Relaxed structures from a DFT study of these cases:
- a 2-atom Sn cluster on α-cristobalite SiO2(101) with 4.9 F per nm²
- a single Sn adatom on α-cristobalite SiO2(101) with 4.9 F per nm²
- a 3-atom Sn cluster on α-cristobalite SiO2(101) with 4.9 F per nm²
- a 4-atom Sn cluster on α-cristobalite SiO2(101) with 4.9 F per nm²
- a 5-atom Sn cluster on α-cristobalite SiO2(101) with 4.9 F per nm²
- a 6-atom Sn cluster on α-cristobalite SiO2(101) with 4.9 F per nm²

They can include metastable forms and reference structures, such as a clean host or a free molecule. Learned potentials proposed many of the starting structures, and made any amorphous part.

A slab (F8H8O56Si32Sn2, net moment 2 μB), relaxed in r2SCAN+rVV10 with the first 40 atoms held:
106
Lattice="12.8567 0 0 -2.0524 12.6918 0 0 0 26.7" pbc="T T F"
H 7.08 2.814 2
H 3.353 5.987 2
H -0.375 9.16 2
H 8.755 12.333 2
H 1.73 0.184 2.474
H 10.859 3.357 2.474
H 7.132 6.53 2.474
H 3.405 9.703 2.474
O 5.86 1.102 3.332
O 2.133 4.275 3.332
O 11.262 7.448 3.332
O 7.535 10.621 3.332
Si 6.589 2.542 3.355
Si 2.862 5.715 3.355
Si -0.866 8.888 3.355
Si 8.264 12.061 3.355
Si 2.254 0.294 3.843
O 9.267 0.518 3.774
Si 11.383 3.467 3.843
O 5.539 3.691 3.774
Si 7.656 6.64 3.843
O 1.812 6.864 3.774
Si 3.929 9.813 3.843
O 10.941 10.037 3.774
O 0 2.816 3.898
O 9.129 5.989 3.898
O 5.402 9.162 3.898
O 1.675 12.335 3.898
Si 5.232 0.017 4.345
O 2.383 1.84 4.29
Si 1.505 3.19 4.345
O 11.512 5.013 4.29
Si 10.634 6.363 4.345
O 7.785 8.186 4.29
Si 6.907 9.536 4.345
O 4.058 11.359 4.29
O 7.806 2.578 4.414
O 4.078 5.75 4.414
O 0.351 8.923 4.414
O 9.48 12.096 4.414
Si 9.104 1.719 4.846
Si 5.376 4.891 4.846
Si 1.649 8.064 4.846
Si 10.779 11.238 4.844
O 10.408 2.673 4.867
O 6.68 5.847 4.866
O 2.953 9.02 4.866
O -0.774 12.193 4.866
O 5.266 0.653 5.83
O 1.532 3.819 5.833
O 10.664 6.993 5.833
O 6.938 10.167 5.833
O 8.903 1.124 6.332
O 5.174 4.297 6.331
O 1.447 7.47 6.331
O 10.583 10.643 6.33
Si 4.711 0.375 7.319
O 0.234 2.123 7.333
Si 0.98 3.557 7.327
O 9.374 5.285 7.327
Si 10.117 6.72 7.326
O 5.648 8.455 7.321
Si 6.385 9.892 7.323
O 1.92 11.629 7.303
O 3.663 1.529 7.731
O -0.059 4.717 7.736
O 9.068 7.877 7.734
O 5.339 11.049 7.734
Si 9.514 1.278 7.821
Si 5.789 4.448 7.82
Si 2.063 7.621 7.82
Si -1.661 10.805 7.818
O 10.984 0.616 7.89
O 7.26 3.788 7.882
O 3.535 6.962 7.88
O -0.191 10.146 7.895
O 9.661 2.832 8.236
O 5.935 6.002 8.235
O 2.213 9.178 8.227
O -1.518 12.359 8.23
Si 12.49 0.997 8.313
Si 8.766 4.165 8.31
Si 5.041 7.336 8.307
Si 1.324 10.514 8.3
O 5.923 0.412 8.382
O 2.202 3.591 8.381
O 11.331 6.767 8.384
O 7.6 9.935 8.384
O 8.53 0.506 8.834
Si 3.502 2.736 8.793
O 4.808 3.673 8.834
Si -0.222 5.919 8.809
O 1.089 6.847 8.837
Si 8.905 9.085 8.79
O 10.206 10.031 8.826
Si 5.175 12.255 8.796
F 12.524 1.544 9.787
F 8.793 4.725 9.778
F 5.074 7.899 9.774
F 1.388 11.094 9.763
F 3.289 2.144 10.229
F -0.435 5.309 10.235
F 8.707 8.506 10.235
F 4.965 11.667 10.233
Sn -0.864 9.248 11.674
Sn -1.565 11.7 12.722

A slab (F8H8O56Si32Sn2, net moment 2 μB), relaxed in r2SCAN+rVV10 with the first 40 atoms held:
106
Lattice="12.8567 0 0 -2.0524 12.6918 0 0 0 26.7" pbc="T T F"
H 7.08 2.814 2
H 3.353 5.987 2
H -0.375 9.16 2
H 8.755 12.333 2
H 1.73 0.184 2.474
H 10.859 3.357 2.474
H 7.132 6.53 2.474
H 3.405 9.703 2.474
O 5.86 1.102 3.332
O 2.133 4.275 3.332
O 11.262 7.448 3.332
O 7.535 10.621 3.332
Si 6.589 2.542 3.355
Si 2.862 5.715 3.355
Si -0.866 8.888 3.355
Si 8.264 12.061 3.355
Si 2.254 0.294 3.843
O 9.267 0.518 3.774
Si 11.383 3.467 3.843
O 5.539 3.691 3.774
Si 7.656 6.64 3.843
O 1.812 6.864 3.774
Si 3.929 9.813 3.843
O 10.941 10.037 3.774
O 0 2.816 3.898
O 9.129 5.989 3.898
O 5.402 9.162 3.898
O 1.675 12.335 3.898
Si 5.232 0.017 4.345
O 2.383 1.84 4.29
Si 1.505 3.19 4.345
O 11.512 5.013 4.29
Si 10.634 6.363 4.345
O 7.785 8.186 4.29
Si 6.907 9.536 4.345
O 4.058 11.359 4.29
O 7.806 2.578 4.414
O 4.078 5.75 4.414
O 0.351 8.923 4.414
O 9.48 12.096 4.414
Si 9.103 1.718 4.846
Si 5.378 4.893 4.845
Si 1.649 8.065 4.845
Si 10.778 11.238 4.846
O 10.408 2.673 4.866
O 6.68 5.848 4.865
O 2.953 9.019 4.866
O -0.774 12.192 4.865
O 5.258 0.644 5.835
O 1.534 3.818 5.834
O 10.666 6.998 5.831
O 6.939 10.165 5.832
O 8.897 1.126 6.331
O 5.185 4.3 6.332
O 1.443 7.471 6.33
O 10.575 10.644 6.331
Si 4.703 0.371 7.326
O 0.229 2.107 7.313
Si 0.971 3.543 7.32
O 9.361 5.28 7.293
Si 10.102 6.717 7.315
O 5.617 8.468 7.308
Si 6.372 9.898 7.318
O 1.9 11.631 7.322
O 3.659 1.532 7.735
O -0.073 4.702 7.728
O 9.055 7.872 7.726
O 5.335 11.064 7.72
Si 9.505 1.276 7.823
Si 5.783 4.466 7.825
Si 2.046 7.626 7.822
Si -1.679 10.796 7.824
O 10.976 0.615 7.889
O 7.252 3.808 7.921
O 3.516 6.963 7.894
O -0.209 10.134 7.898
O 9.654 2.832 8.232
O 5.923 6.022 8.233
O 2.193 9.179 8.237
O -1.533 12.35 8.24
Si 12.483 0.992 8.307
Si 8.772 4.172 8.304
Si 5.022 7.352 8.304
Si 1.299 10.513 8.313
O 5.913 0.409 8.39
O 2.179 3.579 8.388
O 11.309 6.749 8.386
O 7.581 9.922 8.387
O 8.525 0.504 8.836
Si 3.491 2.739 8.793
O 4.784 3.694 8.825
Si -0.239 5.905 8.794
O 1.059 6.854 8.831
Si 8.889 9.075 8.792
O 10.188 10.022 8.83
Si 5.169 12.256 8.802
F 12.522 1.565 9.77
F 8.861 4.762 9.761
F 5.063 7.923 9.769
F 1.338 11.077 9.779
F 3.298 2.16 10.237
F -0.441 5.313 10.229
F 8.684 8.479 10.226
F 4.966 11.638 10.225
Sn 6.533 3.08 11.726
Sn 6.05 5.652 12.603

A slab (F8H8O56Si32Sn2, net moment 2 μB), relaxed in r2SCAN+rVV10 with the first 40 atoms held:
106
Lattice="12.8567 0 0 -2.0524 12.6918 0 0 0 26.7" pbc="T T F"
H 7.08 2.814 2
H 3.353 5.987 2
H -0.375 9.16 2
H 8.755 12.333 2
H 1.73 0.184 2.474
H 10.859 3.357 2.474
H 7.132 6.53 2.474
H 3.405 9.703 2.474
O 5.86 1.102 3.332
O 2.133 4.275 3.332
O 11.262 7.448 3.332
O 7.535 10.621 3.332
Si 6.589 2.542 3.355
Si 2.862 5.715 3.355
Si -0.866 8.888 3.355
Si 8.264 12.061 3.355
Si 2.254 0.294 3.843
O 9.267 0.518 3.774
Si 11.383 3.467 3.843
O 5.539 3.691 3.774
Si 7.656 6.64 3.843
O 1.812 6.864 3.774
Si 3.929 9.813 3.843
O 10.941 10.037 3.774
O 0 2.816 3.898
O 9.129 5.989 3.898
O 5.402 9.162 3.898
O 1.675 12.335 3.898
Si 5.232 0.017 4.345
O 2.383 1.84 4.29
Si 1.505 3.19 4.345
O 11.512 5.013 4.29
Si 10.634 6.363 4.345
O 7.785 8.186 4.29
Si 6.907 9.536 4.345
O 4.058 11.359 4.29
O 7.806 2.578 4.414
O 4.078 5.75 4.414
O 0.351 8.923 4.414
O 9.48 12.096 4.414
Si 9.104 1.719 4.846
Si 5.376 4.891 4.847
Si 1.649 8.065 4.845
Si 10.778 11.238 4.846
O 10.408 2.674 4.867
O 6.68 5.847 4.866
O 2.953 9.02 4.866
O -0.774 12.192 4.866
O 5.26 0.647 5.833
O 1.536 3.82 5.833
O 10.667 6.995 5.832
O 6.939 10.167 5.833
O 8.903 1.123 6.331
O 5.175 4.3 6.332
O 1.447 7.472 6.33
O 10.578 10.643 6.331
Si 4.71 0.377 7.326
O 0.248 2.111 7.326
Si 0.993 3.545 7.326
O 9.387 5.28 7.322
Si 10.119 6.719 7.324
O 5.659 8.447 7.319
Si 6.39 9.888 7.324
O 1.92 11.631 7.328
O 3.662 1.528 7.74
O -0.054 4.703 7.736
O 9.072 7.873 7.738
O 5.341 11.041 7.737
Si 9.519 1.273 7.819
Si 5.794 4.443 7.821
Si 2.067 7.627 7.815
Si -1.663 10.795 7.82
O 10.991 0.614 7.88
O 7.27 3.792 7.872
O 3.538 6.97 7.876
O -0.193 10.134 7.884
O 9.666 2.826 8.236
O 5.934 5.996 8.244
O 2.211 9.179 8.235
O -1.517 12.349 8.236
Si 12.497 0.99 8.308
Si 8.774 4.162 8.305
Si 5.046 7.333 8.307
Si 1.313 10.51 8.31
O 5.933 0.415 8.379
O 2.209 3.588 8.382
O 11.336 6.762 8.383
O 7.607 9.933 8.382
O 8.539 0.498 8.833
Si 3.509 2.736 8.807
O 4.83 3.648 8.831
Si -0.218 5.911 8.793
O 1.084 6.856 8.833
Si 8.909 9.082 8.797
O 10.213 10.021 8.835
Si 5.18 12.252 8.794
F 12.523 1.549 9.777
F 8.803 4.724 9.773
F 5.084 7.917 9.769
F 1.341 11.064 9.781
F 3.292 2.133 10.236
F -0.422 5.329 10.235
F 8.698 8.496 10.235
F 4.967 11.669 10.233
Sn 2.954 5.853 11.653
Sn 1.722 7.581 13.406

A slab (F8H8O56Si32Sn2, net moment 2 μB), relaxed in r2SCAN+rVV10 with the first 40 atoms held:
106
Lattice="12.8567 0 0 -2.0524 12.6918 0 0 0 26.7" pbc="T T F"
H 7.08 2.814 2
H 3.353 5.987 2
H -0.375 9.16 2
H 8.755 12.333 2
H 1.73 0.184 2.474
H 10.859 3.357 2.474
H 7.132 6.53 2.474
H 3.405 9.703 2.474
O 5.86 1.102 3.332
O 2.133 4.275 3.332
O 11.262 7.448 3.332
O 7.535 10.621 3.332
Si 6.589 2.542 3.355
Si 2.862 5.715 3.355
Si -0.866 8.888 3.355
Si 8.264 12.061 3.355
Si 2.254 0.294 3.843
O 9.267 0.518 3.774
Si 11.383 3.467 3.843
O 5.539 3.691 3.774
Si 7.656 6.64 3.843
O 1.812 6.864 3.774
Si 3.929 9.813 3.843
O 10.941 10.037 3.774
O 0 2.816 3.898
O 9.129 5.989 3.898
O 5.402 9.162 3.898
O 1.675 12.335 3.898
Si 5.232 0.017 4.345
O 2.383 1.84 4.29
Si 1.505 3.19 4.345
O 11.512 5.013 4.29
Si 10.634 6.363 4.345
O 7.785 8.186 4.29
Si 6.907 9.536 4.345
O 4.058 11.359 4.29
O 7.806 2.578 4.414
O 4.078 5.75 4.414
O 0.351 8.923 4.414
O 9.48 12.096 4.414
Si 9.104 1.719 4.846
Si 5.376 4.892 4.845
Si 1.649 8.065 4.846
Si 10.778 11.238 4.845
O 10.408 2.673 4.867
O 6.68 5.847 4.866
O 2.954 9.019 4.866
O -0.774 12.192 4.866
O 5.263 0.647 5.833
O 1.533 3.821 5.833
O 10.666 6.993 5.833
O 6.94 10.168 5.832
O 8.902 1.123 6.331
O 5.176 4.296 6.33
O 1.448 7.474 6.333
O 10.576 10.646 6.332
Si 4.715 0.364 7.324
O 0.248 2.104 7.317
Si 0.983 3.543 7.324
O 9.375 5.284 7.324
Si 10.122 6.716 7.325
O 5.663 8.451 7.324
Si 6.394 9.892 7.324
O 1.937 11.613 7.318
O 3.665 1.515 7.739
O -0.07 4.689 7.743
O 9.077 7.875 7.738
O 5.346 11.044 7.739
Si 9.518 1.276 7.819
Si 5.791 4.444 7.819
Si 2.067 7.614 7.821
Si -1.659 10.799 7.817
O 10.989 0.614 7.882
O 7.263 3.785 7.882
O 3.544 6.965 7.87
O -0.188 10.143 7.873
O 9.665 2.829 8.234
O 5.939 5.997 8.237
O -1.517 12.35 8.24
Si 12.495 0.991 8.306
Si 8.769 4.162 8.307
Si 5.048 7.333 8.305
O 2.204 9.165 8.252
Si 1.318 10.504 8.312
O 5.933 0.413 8.382
O 2.203 3.581 8.379
O 11.34 6.755 8.38
O 7.612 9.936 8.382
O 8.539 0.503 8.835
Si 3.504 2.728 8.794
O 4.81 3.668 8.831
Si -0.218 5.902 8.804
O 1.107 6.808 8.826
Si 8.913 9.084 8.794
O 10.215 10.028 8.836
Si 5.183 12.254 8.797
F 12.524 1.555 9.773
F 8.799 4.723 9.776
F 5.076 7.894 9.774
F 1.355 11.099 9.768
F 3.294 2.148 10.234
F -0.437 5.307 10.238
F 8.704 8.501 10.235
F 4.973 11.669 10.236
Sn -0.743 8.852 11.691
Sn 10.655 9.776 13.833

A slab (F8H8O56Si32Sn2, net moment 2 μB), relaxed in PBEsol with the first 40 atoms held:
106
Lattice="12.8567 0 0 -2.0524 12.6918 0 0 0 26.7" pbc="T T F"
H 7.08 2.814 2
H 3.353 5.987 2
H -0.375 9.16 2
H 8.755 12.333 2
H 1.73 0.184 2.474
H 10.859 3.357 2.474
H 7.132 6.53 2.474
H 3.405 9.703 2.474
O 5.86 1.102 3.332
O 2.133 4.275 3.332
O 11.262 7.448 3.332
O 7.535 10.621 3.332
Si 6.589 2.542 3.355
Si 2.862 5.715 3.355
Si -0.866 8.888 3.355
Si 8.264 12.061 3.355
Si 2.254 0.294 3.843
O 9.267 0.518 3.774
Si 11.383 3.467 3.843
O 5.539 3.691 3.774
Si 7.656 6.64 3.843
O 1.812 6.864 3.774
Si 3.929 9.813 3.843
O 10.941 10.037 3.774
O 0 2.816 3.898
O 9.129 5.989 3.898
O 5.402 9.162 3.898
O 1.675 12.335 3.898
Si 5.232 0.017 4.345
O 2.383 1.84 4.29
Si 1.505 3.19 4.345
O 11.512 5.013 4.29
Si 10.634 6.363 4.345
O 7.785 8.186 4.29
Si 6.907 9.536 4.345
O 4.058 11.359 4.29
O 7.806 2.578 4.414
O 4.078 5.75 4.414
O 0.351 8.923 4.414
O 9.48 12.096 4.414
Si 9.107 1.718 4.858
O 10.414 2.675 4.883
Si 5.379 4.891 4.858
O 6.686 5.849 4.883
Si 1.652 8.063 4.859
O 2.959 9.021 4.882
Si 10.782 11.237 4.857
O -0.768 12.195 4.882
O 5.265 0.645 5.843
O 1.531 3.812 5.846
O 10.662 6.986 5.845
O 6.937 10.16 5.846
O 8.904 1.129 6.354
O 5.176 4.302 6.354
O 1.449 7.475 6.354
O 10.584 10.648 6.354
Si 4.715 0.381 7.344
Si 6.391 9.9 7.348
O 0.231 2.131 7.382
Si 0.985 3.565 7.352
O 9.371 5.293 7.377
Si 10.122 6.728 7.351
O 5.647 8.462 7.371
O 1.917 11.635 7.357
O 3.665 1.546 7.748
Si 5.795 4.456 7.85
O -0.057 4.736 7.754
Si 2.069 7.628 7.85
O 9.07 7.894 7.751
Si -1.656 10.811 7.849
O 5.342 11.065 7.751
O 10.988 0.605 7.923
Si 9.519 1.286 7.851
O 7.264 3.777 7.918
O 3.539 6.951 7.914
O -0.188 10.133 7.928
O 9.681 2.84 8.279
O 5.956 6.011 8.279
O 2.234 9.185 8.27
O -1.498 12.367 8.271
O 5.93 0.438 8.414
Si 12.491 0.999 8.366
O 2.209 3.617 8.413
Si 8.767 4.168 8.365
O 11.338 6.793 8.416
Si 5.042 7.338 8.362
O 7.608 9.96 8.416
Si 1.323 10.514 8.357
Si 3.506 2.747 8.827
Si -0.218 5.931 8.844
Si 8.911 9.095 8.826
Si 5.18 12.265 8.83
O 8.538 0.52 8.883
O 4.816 3.688 8.882
O 1.098 6.863 8.887
O 10.215 10.045 8.878
F 8.784 4.71 9.848
F 5.064 7.885 9.844
F 1.373 11.076 9.836
F 12.514 1.529 9.855
F 3.287 2.151 10.269
F -0.438 5.316 10.275
F 8.7 8.509 10.275
F 4.963 11.673 10.273
Sn -0.892 9.289 11.853
Sn -1.594 11.714 12.97

A slab (F8H8O56Si32Sn2, net moment 2 μB), relaxed in rev-vdW-DF2 with the first 40 atoms held:
106
Lattice="12.8567 0 0 -2.0524 12.6918 0 0 0 26.7" pbc="T T F"
H 7.08 2.814 2
H 3.353 5.987 2
H -0.375 9.16 2
H 8.755 12.333 2
H 1.73 0.184 2.474
H 10.859 3.357 2.474
H 7.132 6.53 2.474
H 3.405 9.703 2.474
O 5.86 1.102 3.332
O 2.133 4.275 3.332
O 11.262 7.448 3.332
O 7.535 10.621 3.332
Si 6.589 2.542 3.355
Si 2.862 5.715 3.355
Si -0.866 8.888 3.355
Si 8.264 12.061 3.355
Si 2.254 0.294 3.843
O 9.267 0.518 3.774
Si 11.383 3.467 3.843
O 5.539 3.691 3.774
Si 7.656 6.64 3.843
O 1.812 6.864 3.774
Si 3.929 9.813 3.843
O 10.941 10.037 3.774
O 0 2.816 3.898
O 9.129 5.989 3.898
O 5.402 9.162 3.898
O 1.675 12.335 3.898
Si 5.232 0.017 4.345
O 2.383 1.84 4.29
Si 1.505 3.19 4.345
O 11.512 5.013 4.29
Si 10.634 6.363 4.345
O 7.785 8.186 4.29
Si 6.907 9.536 4.345
O 4.058 11.359 4.29
O 7.806 2.578 4.414
O 4.078 5.75 4.414
O 0.351 8.923 4.414
O 9.48 12.096 4.414
Si 9.105 1.715 4.865
O 10.416 2.674 4.892
Si 5.377 4.888 4.865
O 6.688 5.848 4.892
Si 1.65 8.06 4.865
O 2.961 9.02 4.892
Si 10.78 11.234 4.863
O -0.767 12.194 4.892
O 5.266 0.658 5.842
O 1.533 3.824 5.845
O 10.663 6.999 5.845
O 6.938 10.172 5.845
O 8.893 1.11 6.357
O 5.165 4.284 6.357
O 1.437 7.456 6.356
O 10.572 10.629 6.355
Si 4.696 0.377 7.336
O 0.223 2.111 7.347
Si 0.966 3.558 7.343
O 9.363 5.275 7.343
Si 10.103 6.722 7.342
O 5.637 8.445 7.338
Si 6.37 9.896 7.34
O 1.909 11.618 7.32
O 3.631 1.533 7.742
O -0.092 4.72 7.745
O 9.036 7.881 7.745
O 5.307 11.053 7.745
O 10.984 0.574 7.923
Si 9.514 1.26 7.856
O 7.26 3.747 7.918
Si 5.789 4.431 7.855
O 3.535 6.92 7.913
Si 2.062 7.603 7.854
O -0.191 10.102 7.928
Si -1.662 10.786 7.852
Si 12.493 0.983 8.349
O 9.687 2.821 8.277
Si 8.77 4.152 8.348
O 5.961 5.992 8.276
Si 5.043 7.323 8.345
O 2.238 9.166 8.267
Si 1.326 10.499 8.337
O -1.492 12.347 8.27
O 5.902 0.431 8.423
O 2.18 3.608 8.422
O 11.311 6.785 8.424
O 7.579 9.954 8.423
Si 3.48 2.732 8.831
Si -0.245 5.913 8.845
Si 8.883 9.082 8.828
Si 5.153 12.252 8.834
O 8.522 0.499 8.886
O 4.799 3.667 8.885
O 1.081 6.84 8.888
O 10.2 10.024 8.882
F 12.525 1.541 9.834
F 8.795 4.722 9.827
F 5.073 7.896 9.823
F 1.382 11.09 9.81
F 3.26 2.122 10.273
F -0.466 5.284 10.276
F 8.672 8.484 10.277
F 4.936 11.646 10.276
Sn -0.859 9.245 11.908
Sn -1.591 11.733 12.923

A slab (F8H8O56Si32Sn2, net moment 2 μB), relaxed in PBEsol with the first 40 atoms held:
106
Lattice="12.8567 0 0 -2.0524 12.6918 0 0 0 26.7" pbc="T T F"
H 7.08 2.814 2
H 3.353 5.987 2
H -0.375 9.16 2
H 8.755 12.333 2
H 1.73 0.184 2.474
H 10.859 3.357 2.474
H 7.132 6.53 2.474
H 3.405 9.703 2.474
O 5.86 1.102 3.332
O 2.133 4.275 3.332
O 11.262 7.448 3.332
O 7.535 10.621 3.332
Si 6.589 2.542 3.355
Si 2.862 5.715 3.355
Si -0.866 8.888 3.355
Si 8.264 12.061 3.355
Si 2.254 0.294 3.843
O 9.267 0.518 3.774
Si 11.383 3.467 3.843
O 5.539 3.691 3.774
Si 7.656 6.64 3.843
O 1.812 6.864 3.774
Si 3.929 9.813 3.843
O 10.941 10.037 3.774
O 0 2.816 3.898
O 9.129 5.989 3.898
O 5.402 9.162 3.898
O 1.675 12.335 3.898
Si 5.232 0.017 4.345
O 2.383 1.84 4.29
Si 1.505 3.19 4.345
O 11.512 5.013 4.29
Si 10.634 6.363 4.345
O 7.785 8.186 4.29
Si 6.907 9.536 4.345
O 4.058 11.359 4.29
O 7.806 2.578 4.414
O 4.078 5.75 4.414
O 0.351 8.923 4.414
O 9.48 12.096 4.414
Si 9.107 1.718 4.858
O 10.414 2.675 4.883
Si 5.379 4.891 4.859
O 6.687 5.848 4.882
Si 1.652 8.064 4.857
O 2.959 9.021 4.882
Si 10.781 11.237 4.858
O -0.768 12.194 4.882
O 5.258 0.641 5.845
O 1.535 3.813 5.845
O 10.666 6.988 5.845
O 6.937 10.158 5.846
O 8.905 1.128 6.354
O 5.177 4.305 6.355
O 1.448 7.476 6.354
O 10.579 10.648 6.355
Si 10.125 6.727 7.349
Si 6.394 9.894 7.349
Si 4.714 0.386 7.351
O 0.245 2.117 7.375
Si 0.998 3.551 7.35
O 9.385 5.287 7.371
O 5.655 8.452 7.372
O 1.917 11.639 7.374
Si 9.525 1.281 7.849
O 3.665 1.547 7.76
O -0.052 4.719 7.753
Si 2.072 7.635 7.846
O 9.074 7.889 7.755
O 5.342 11.057 7.755
O 10.994 0.603 7.915
O 7.274 3.781 7.905
Si 5.8 4.45 7.851
O 3.541 6.957 7.908
O -0.189 10.124 7.916
Si -1.658 10.803 7.85
O 9.688 2.835 8.279
O 5.956 6.004 8.286
O 2.231 9.189 8.276
O -1.497 12.357 8.278
O 5.939 0.44 8.41
Si 12.497 0.992 8.364
O 2.216 3.614 8.414
Si 8.775 4.164 8.36
O 11.345 6.787 8.414
Si 5.045 7.333 8.365
O 7.614 9.958 8.414
Si 1.314 10.515 8.363
Si 3.513 2.748 8.844
Si -0.212 5.92 8.827
Si 8.914 9.091 8.831
Si 5.184 12.262 8.828
O 8.547 0.512 8.88
O 4.839 3.664 8.881
O 1.095 6.868 8.883
O 10.221 10.036 8.883
F 12.515 1.536 9.846
F 8.795 4.711 9.842
F 5.07 7.899 9.842
F 1.333 11.053 9.848
F 3.288 2.137 10.278
F -0.426 5.332 10.274
F 8.695 8.501 10.275
F 4.964 11.674 10.272
Sn 2.936 5.86 11.862
Sn 1.741 7.584 13.653

A slab (F8H8O56Si32Sn2, net moment 2 μB), relaxed in rev-vdW-DF2 with the first 40 atoms held:
106
Lattice="12.8567 0 0 -2.0524 12.6918 0 0 0 26.7" pbc="T T F"
H 7.08 2.814 2
H 3.353 5.987 2
H -0.375 9.16 2
H 8.755 12.333 2
H 1.73 0.184 2.474
H 10.859 3.357 2.474
H 7.132 6.53 2.474
H 3.405 9.703 2.474
O 5.86 1.102 3.332
O 2.133 4.275 3.332
O 11.262 7.448 3.332
O 7.535 10.621 3.332
Si 6.589 2.542 3.355
Si 2.862 5.715 3.355
Si -0.866 8.888 3.355
Si 8.264 12.061 3.355
Si 2.254 0.294 3.843
O 9.267 0.518 3.774
Si 11.383 3.467 3.843
O 5.539 3.691 3.774
Si 7.656 6.64 3.843
O 1.812 6.864 3.774
Si 3.929 9.813 3.843
O 10.941 10.037 3.774
O 0 2.816 3.898
O 9.129 5.989 3.898
O 5.402 9.162 3.898
O 1.675 12.335 3.898
Si 5.232 0.017 4.345
O 2.383 1.84 4.29
Si 1.505 3.19 4.345
O 11.512 5.013 4.29
Si 10.634 6.363 4.345
O 7.785 8.186 4.29
Si 6.907 9.536 4.345
O 4.058 11.359 4.29
O 7.806 2.578 4.414
O 4.078 5.75 4.414
O 0.351 8.923 4.414
O 9.48 12.096 4.414
Si 9.105 1.715 4.864
O 10.415 2.675 4.892
Si 5.377 4.888 4.865
O 6.688 5.847 4.892
Si 1.65 8.061 4.864
O 2.961 9.021 4.892
Si 10.779 11.234 4.865
O -0.767 12.193 4.892
O 5.261 0.652 5.845
O 1.536 3.825 5.845
O 10.666 7 5.844
O 6.939 10.173 5.844
O 8.894 1.11 6.356
O 5.164 4.286 6.358
O 1.437 7.458 6.356
O 10.569 10.63 6.357
Si 4.696 0.377 7.342
O 0.237 2.1 7.341
Si 0.978 3.547 7.343
O 9.374 5.27 7.338
Si 10.104 6.721 7.341
O 5.648 8.437 7.33
Si 6.376 9.89 7.34
O 1.909 11.617 7.341
O 3.63 1.53 7.747
O -0.087 4.706 7.747
O 9.039 7.876 7.748
O 5.309 11.044 7.748
O 10.991 0.573 7.916
Si 9.519 1.257 7.854
O 7.268 3.75 7.906
Si 5.792 4.426 7.856
O 3.538 6.926 7.908
Si 2.067 7.609 7.851
O -0.193 10.092 7.919
Si -1.663 10.778 7.855
Si 12.5 0.978 8.347
O 9.691 2.817 8.277
Si 8.775 4.149 8.344
O 5.96 5.987 8.283
Si 5.048 7.321 8.342
O 2.238 9.167 8.275
Si 1.317 10.496 8.348
O -1.491 12.339 8.276
O 5.911 0.43 8.42
O 2.188 3.606 8.423
O 11.316 6.78 8.422
O 7.586 9.95 8.422
Si 3.486 2.728 8.842
Si -0.24 5.906 8.832
Si 8.887 9.077 8.835
Si 5.158 12.247 8.832
O 8.53 0.491 8.883
O 4.817 3.645 8.883
O 1.077 6.846 8.885
O 10.204 10.015 8.886
F 12.526 1.549 9.826
F 8.8 4.723 9.822
F 5.082 7.916 9.814
F 1.345 11.063 9.829
F 3.261 2.107 10.277
F -0.458 5.306 10.279
F 8.668 8.473 10.279
F 4.938 11.644 10.277
Sn 2.958 5.866 11.865
Sn 1.685 7.726 13.51

A slab (F8H8O56Si32Sn3), relaxed in r2SCAN+rVV10 with the first 40 atoms held:
107
Lattice="12.8567 0 0 -2.0524 12.6918 0 0 0 26.7" pbc="T T F"
H 7.08 2.814 2
H 3.353 5.987 2
H -0.375 9.16 2
H 8.755 12.333 2
H 1.73 0.184 2.474
H 10.859 3.357 2.474
H 7.132 6.53 2.474
H 3.405 9.703 2.474
O 5.86 1.102 3.332
O 2.133 4.275 3.332
O 11.262 7.448 3.332
O 7.535 10.621 3.332
Si 6.589 2.542 3.355
Si 2.862 5.715 3.355
Si -0.866 8.888 3.355
Si 8.264 12.061 3.355
Si 2.254 0.294 3.843
O 9.267 0.518 3.774
Si 11.383 3.467 3.843
O 5.539 3.691 3.774
Si 7.656 6.64 3.843
O 1.812 6.864 3.774
Si 3.929 9.813 3.843
O 10.941 10.037 3.774
O 0 2.816 3.898
O 9.129 5.989 3.898
O 5.402 9.162 3.898
O 1.675 12.335 3.898
Si 5.232 0.017 4.345
O 2.383 1.84 4.29
Si 1.505 3.19 4.345
O 11.512 5.013 4.29
Si 10.634 6.363 4.345
O 7.785 8.186 4.29
Si 6.907 9.536 4.345
O 4.058 11.359 4.29
O 7.806 2.578 4.414
O 4.078 5.75 4.414
O 0.351 8.923 4.414
O 9.48 12.096 4.414
Si 9.103 1.719 4.844
Si 5.376 4.892 4.844
Si 1.65 8.065 4.844
Si 10.779 11.239 4.845
O 10.407 2.673 4.863
O 6.679 5.847 4.863
O 2.953 9.02 4.863
O -0.775 12.193 4.863
O 5.266 0.654 5.829
O 1.534 3.813 5.835
O 10.661 6.988 5.835
O 6.935 10.161 5.834
O 8.901 1.128 6.33
O 5.174 4.301 6.33
O 1.447 7.477 6.331
O 10.583 10.647 6.331
Si 4.701 0.367 7.311
O 0.221 2.112 7.321
Si 0.974 3.541 7.321
O 9.361 5.28 7.322
Si 10.106 6.713 7.323
O 5.636 8.451 7.318
Si 6.378 9.885 7.322
O 1.906 11.623 7.277
O 3.655 1.521 7.726
O -0.063 4.708 7.722
O 9.063 7.873 7.733
O 5.334 11.043 7.73
Si 9.501 1.279 7.824
Si 5.776 4.451 7.822
Si 2.051 7.629 7.823
Si -1.677 10.806 7.825
O 10.97 0.619 7.899
O 7.247 3.794 7.894
O 3.521 6.971 7.898
O -0.206 10.15 7.909
O 9.644 2.832 8.242
O 5.916 6.003 8.244
O 2.191 9.183 8.241
O -1.538 12.358 8.242
Si 12.476 0.999 8.316
Si 8.754 4.167 8.313
Si 5.03 7.341 8.314
Si 1.31 10.525 8.293
O 5.905 0.392 8.383
O 2.185 3.571 8.385
O 11.317 6.75 8.387
O 7.588 9.922 8.386
O 8.511 0.506 8.828
Si 3.492 2.724 8.791
O 4.79 3.671 8.826
Si -0.232 5.905 8.792
O 1.068 6.85 8.829
Si 8.896 9.078 8.794
O 10.191 10.028 8.826
Si 5.164 12.246 8.793
F 1.389 11.136 9.741
F 12.518 1.567 9.779
F 8.795 4.736 9.777
F 5.075 7.913 9.776
F 3.29 2.133 10.226
F -0.432 5.294 10.22
F 8.694 8.492 10.232
F 4.961 11.658 10.229
Sn -1.093 10.229 12.104
Sn 1.313 8.482 12.151
Sn -1.182 7.602 12.972
